Relaxed surfaces of Mn5GaB2 (I4/mcm)

Miller indices refer to the conventional cell with roughly a = 5.8 Å, c = 10.9 Å. A slab's termination, or an adsorbate's site, needn't be the most stable one. Unless it was free, the lattice is the bulk crystal's, which may come from another functional.

A (001) slab (16 B, 8 Ga and 40 Mn atoms, net moment 88.5 μB), relaxed in r2SCAN:
64
Lattice="7.9786 0 0 0 7.9786 0 0 0 25.1598" pbc="T T F"
Ga 0 0 7.098
Ga 3.989 0 7.098
Mn 5.984 3.375 8.372
Mn 1.995 4.603 8.372
Mn 5.984 0.591 8.495
Mn 0.589 2.009 8.464
Mn 3.4 2.009 8.464
Mn 4.579 5.969 8.464
Mn 7.389 5.969 8.464
Mn 1.995 7.388 8.495
Mn 0 0 9.903
Mn 3.989 0 9.903
B 1.995 1.055 9.894
B 5.052 1.999 9.883
B 6.916 1.999 9.883
B 1.995 2.937 9.866
Mn 0 3.989 9.856
Mn 3.989 3.989 9.856
B 5.984 5.042 9.866
B 1.063 5.98 9.883
B 2.926 5.98 9.883
B 5.984 6.924 9.894
Mn 5.984 0.643 11.302
Mn 0.634 1.993 11.288
Mn 3.355 1.993 11.288
Mn 5.984 3.36 11.282
Mn 1.995 4.619 11.282
Mn 4.623 5.985 11.288
Mn 7.344 5.985 11.288
Mn 1.995 7.336 11.302
Ga 0 0 12.59
Ga 3.989 0 12.59
Ga 0 3.989 12.57
Ga 3.989 3.989 12.57
Mn 1.995 0.63 13.878
Mn 4.623 1.996 13.872
Mn 7.344 1.996 13.872
Mn 1.995 3.346 13.857
Mn 5.984 4.632 13.857
Mn 0.634 5.983 13.872
Mn 3.355 5.983 13.872
Mn 5.984 7.349 13.878
Mn 0 0 15.304
Mn 3.989 0 15.304
B 5.984 1.053 15.293
B 1.063 1.991 15.276
B 2.926 1.991 15.276
B 5.984 2.935 15.266
Mn 0 3.989 15.257
Mn 3.989 3.989 15.257
B 1.995 5.044 15.266
B 5.052 5.988 15.276
B 6.916 5.988 15.276
B 1.995 6.926 15.293
Mn 4.579 1.98 16.696
Mn 7.389 1.98 16.696
Mn 1.995 3.398 16.665
Mn 5.984 4.58 16.665
Mn 0.589 5.998 16.696
Mn 3.4 5.998 16.696
Mn 1.995 0.614 16.788
Mn 5.984 7.365 16.788
Ga 0 3.989 18.062
Ga 3.989 3.989 18.062

A (001) slab (8 B, 4 Ga and 20 Mn atoms, net moment 45.3 μB), relaxed in r2SCAN with the first 16 atoms held:
32
Lattice="5.6417 0 0 0 5.6417 0 0 0 23.8569" pbc="T T F"
Mn 0 0 9.86
B 3.49 0.669 9.86
B 0.669 2.152 9.86
Mn 2.821 2.821 9.86
B 4.973 3.49 9.86
B 2.152 4.973 9.86
Mn 1.858 0.962 11.277
Mn 4.679 1.858 11.277
Mn 0.962 3.783 11.277
Mn 3.783 4.679 11.277
Ga 0 0 12.58
Ga 2.821 2.821 12.58
Mn 3.783 0.962 13.883
Mn 0.962 1.858 13.883
Mn 4.679 3.783 13.883
Mn 1.858 4.679 13.883
Ga 0 0 7.065
Ga 2.821 2.821 7.065
Mn 1.838 0.983 8.435
Mn 4.659 1.838 8.435
Mn 0.983 3.804 8.435
Mn 3.804 4.659 8.435
Mn 0 0 15.306
B 2.16 0.661 15.281
B 4.981 2.16 15.281
Mn 2.821 2.821 15.306
B 0.661 3.482 15.281
B 3.482 4.981 15.281
Mn 3.82 0.999 16.726
Mn 0.999 1.822 16.726
Mn 4.642 3.82 16.726
Mn 1.822 4.642 16.726

A (105) slab (24 B, 12 Ga and 60 Mn atoms, net moment 129.9 μB), relaxed in r2SCAN with the first 37 atoms held:
96
Lattice="5.6417 0 0 -2.8209 15.117 0 0 0 27.3976" pbc="T T F"
B 0.669 0.659 11.402
Mn -1.858 11.524 11.523
Ga 2.821 7.526 11.669
Mn 3.783 3.527 11.814
B 0.669 14.392 11.936
Mn 0.962 2.691 12.137
Mn 1.858 9.729 12.215
Mn 2.821 13.768 12.176
B -0.669 13.144 12.417
Mn -0.962 8.893 12.538
Ga 0 4.894 12.684
Mn 4.679 0.895 12.83
B 2.152 11.76 12.951
Mn 1.858 0.059 13.152
Mn 0.962 7.097 13.231
Mn 0 11.136 13.191
B 3.49 10.512 13.432
Mn 3.783 6.261 13.553
Ga 2.821 2.262 13.699
Mn 0.962 13.38 13.845
B 0.669 9.129 13.966
Mn 1.858 4.465 14.246
Mn 2.821 8.505 14.206
Mn -1.858 12.544 14.167
B -0.669 7.881 14.447
Mn 4.679 3.629 14.568
Ga 2.821 14.747 14.714
Mn 1.858 10.748 14.86
B 2.152 6.497 14.981
Mn 0 5.873 15.221
Mn -0.962 9.912 15.182
Mn 0.962 1.833 15.261
B 3.49 5.249 15.462
Mn 3.783 0.997 15.583
Ga 0 12.115 15.729
Mn 0.962 8.117 15.875
B 0.669 3.865 15.996
Mn 3.86 7.621 7.165
Ga -0.069 2.894 7.5
Mn 1.051 6.848 7.455
B 3.566 9.698 7.946
Mn 0.07 9.187 8.029
Mn 4.662 5.076 8.182
B 2.282 8.548 8.304
Mn 1.857 4.285 8.428
Ga 2.834 0.27 8.543
Mn -1.016 11.447 8.716
B -0.634 7.068 8.928
Mn 2.835 6.501 9.145
Mn 3.809 2.465 9.194
Mn 2.03 10.547 9.163
B 0.69 5.886 9.41
Mn 0.981 1.681 9.472
Ga 2.74 12.914 9.487
Mn 3.877 8.696 9.83
B 3.482 4.508 9.92
Mn 0.99 7.947 10.078
Mn 0.013 3.902 10.169
Mn 1.812 15.021 10.229
B 2.164 3.284 10.396
Mn -0.988 14.172 10.48
Ga 0.032 10.187 10.639
Mn -0.956 6.135 10.819
B 4.984 1.912 10.939
Mn 1.876 5.305 11.147
Mn 2.814 1.293 11.185
Mn 0.987 12.373 11.212
Mn 2.812 3.231 16.215
Mn 3.806 7.27 16.186
Mn -0.942 14.334 16.257
B 4.992 2.614 16.453
Mn 1.861 13.512 16.588
Ga 2.85 9.46 16.761
Mn 1.839 5.47 16.935
B 2.155 1.238 16.994
Mn 0.015 0.633 17.243
Mn 4.634 4.616 17.159
Mn -1.827 11.701 17.325
B 3.483 0.017 17.482
Mn 1.06 10.959 17.578
Ga -0.092 6.716 17.92
Mn 0.972 2.844 17.964
B -2.137 13.76 17.987
Mn 3.83 2.053 18.198
Mn -0.787 9.097 18.221
Mn 0.018 13.15 18.267
B 2.181 12.579 18.472
Mn 1.8 8.188 18.678
Ga 2.903 4.24 18.893
Mn 1.826 0.259 18.961
B -0.538 11.088 19.103
Mn 1.858 14.613 19.255
B 0.746 9.94 19.45
Mn 2.892 10.444 19.371
Mn -1.771 12.768 19.926
Mn 1.046 12.014 20.235

A (103) slab (16 B, 8 Ga and 40 Mn atoms, net moment 83.9 μB), relaxed in r2SCAN with the first 24 atoms held:
64
Lattice="5.6417 0 0 -2.8209 10.0602 0 0 0 26.3916" pbc="T T F"
Mn 3.783 5.84 11.049
B 0.669 2.948 11.224
Mn 0.962 5.086 11.534
Ga 0 7.354 11.625
Mn 0.962 9.622 11.716
B 3.49 1.7 12.026
Mn -1.858 8.868 12.2
Mn 0 1.137 12.388
Mn -0.962 3.467 12.575
B 2.152 0.575 12.749
Mn 1.858 2.713 13.059
Ga 2.821 4.981 13.15
Mn 1.858 7.249 13.241
B 2.152 9.387 13.551
Mn -0.962 6.495 13.726
Mn 0 8.825 13.913
Mn 3.783 1.094 14.1
B -2.152 8.262 14.275
Mn 0.962 0.34 14.585
Ga 0 2.608 14.676
Mn 0.962 4.876 14.767
B 0.669 7.014 15.077
Mn 3.783 4.122 15.251
Mn 2.821 6.452 15.438
Mn -1.019 6.592 7.196
B -0.716 8.765 7.542
Mn 1.792 5.884 7.624
Mn 2.768 8.29 7.729
Mn 1.044 0.548 7.959
B 0.562 7.713 8.125
Ga 2.951 2.165 8.312
Mn 0.805 9.842 8.586
Mn 3.835 4.353 8.732
B 3.469 6.423 9.03
Mn 0.968 3.562 9.083
Mn 0.01 5.889 9.359
Mn -1.032 8.173 9.59
B 2.142 5.33 9.728
Mn 1.84 7.481 9.986
Ga 2.799 9.775 10.094
Mn 4.658 1.964 10.198
B -0.644 4.077 10.517
Mn 1.89 1.206 10.601
Mn 2.818 3.516 10.857
Mn 1.886 8.758 15.687
B -0.647 5.886 15.784
Mn -0.987 8.004 16.1
Ga 2.799 0.192 16.214
Mn 1.832 2.489 16.328
B 2.143 4.633 16.581
Mn 4.601 1.803 16.713
Mn 0.004 4.068 16.936
Mn 0.998 6.405 17.167
B 3.464 3.556 17.288
Mn 3.816 5.616 17.546
Mn 0.806 0.112 17.727
Ga 2.93 7.793 17.957
B 0.56 2.241 18.16
Mn 1.027 9.381 18.354
Mn 2.764 1.663 18.572
B 4.92 1.189 18.749
Mn 1.806 4.061 18.694
Mn 4.629 3.347 19.133
Ga -0.091 5.644 19.291

A (102) slab (24 B, 12 Ga and 60 Mn atoms, net moment 121.6 μB), relaxed in r2SCAN:
96
Lattice="5.6417 0 0 0 15.6743 0 0 0 24.9984" pbc="T T F"
Mn 4.555 0.466 7.32
B 4.909 2.593 7.275
Mn 3.843 4.477 7.323
Mn 1.086 8.303 7.32
B 0.732 10.431 7.275
Mn 1.798 12.315 7.323
Ga 0.165 6.075 7.367
Ga 5.476 13.912 7.367
Mn 2.728 2.159 7.529
Mn 2.913 9.996 7.529
Mn 3.853 7.593 7.844
Mn 1.789 15.43 7.844
B 0.535 1.636 8.031
B 5.107 9.473 8.031
Mn 0.775 3.81 8.141
Mn 4.866 11.647 8.141
B 3.437 0.478 9.153
Mn 1.872 6.221 9.227
B 2.205 8.316 9.153
Mn 3.77 14.058 9.227
Mn 4.585 2.31 9.396
Mn 1.057 10.147 9.396
Mn 5.613 0.035 9.563
Ga 2.803 3.988 9.572
Mn 0.029 7.872 9.563
Ga 2.838 11.826 9.572
Mn 4.724 5.563 9.765
Mn 0.918 13.4 9.765
Mn 1.813 1.705 9.879
Mn 3.829 9.542 9.879
B 3.519 7.388 10.047
B 2.123 15.225 10.047
B 0.688 6.308 11.058
B 4.954 14.145 11.058
Mn 0.954 4.15 11.173
Mn 4.688 11.987 11.173
Mn 3.771 0.315 11.259
Mn 1.871 8.152 11.259
Ga 0.013 1.9 11.544
Mn 2.838 5.813 11.511
Ga 5.629 9.737 11.544
Mn 2.804 13.65 11.511
Mn 3.79 3.5 11.795
Mn 1.851 11.337 11.795
Mn 4.702 7.488 11.87
Mn 0.94 15.325 11.87
B 4.976 5.335 11.967
B 0.666 13.172 11.967
B 2.155 4.247 13.031
B 3.487 12.084 13.031
Mn 1.881 2.095 13.128
Mn 3.76 9.932 13.128
Mn 0.969 6.082 13.203
Mn 4.672 13.919 13.203
Mn 0.017 3.77 13.487
Ga 2.833 7.683 13.454
Mn 5.625 11.607 13.487
Ga 2.808 15.52 13.454
Mn 4.692 1.431 13.739
Mn 0.95 9.268 13.739
Mn 3.775 5.433 13.826
Mn 1.867 13.27 13.826
B 3.508 3.275 13.941
B 2.133 11.112 13.941
B 0.698 2.195 14.952
B 4.944 10.032 14.952
Mn 1.008 0.04 15.119
Mn 4.634 7.878 15.119
Mn 1.903 4.02 15.233
Mn 3.739 11.857 15.233
Mn 2.849 1.711 15.436
Ga 5.624 5.594 15.426
Mn 2.792 9.548 15.436
Ga 0.018 13.431 15.426
Mn 1.764 7.272 15.602
Mn 3.878 15.11 15.602
B 5.026 1.267 15.845
Mn 4.693 3.362 15.772
B 0.616 9.104 15.845
Mn 0.949 11.199 15.772
Mn 3.596 5.773 16.857
Mn 2.045 13.61 16.857
B 2.286 0.109 16.967
B 3.356 7.946 16.967
Mn 1.032 1.989 17.154
Mn 4.61 9.826 17.154
Mn 5.549 7.424 17.469
Mn 0.092 15.261 17.469
Ga 2.986 3.507 17.631
Ga 2.656 11.344 17.631
Mn 3.907 1.279 17.678
Mn 1.022 5.105 17.675
B 2.089 6.989 17.724
Mn 1.734 9.116 17.678
Mn 4.619 12.942 17.675
B 3.553 14.826 17.724
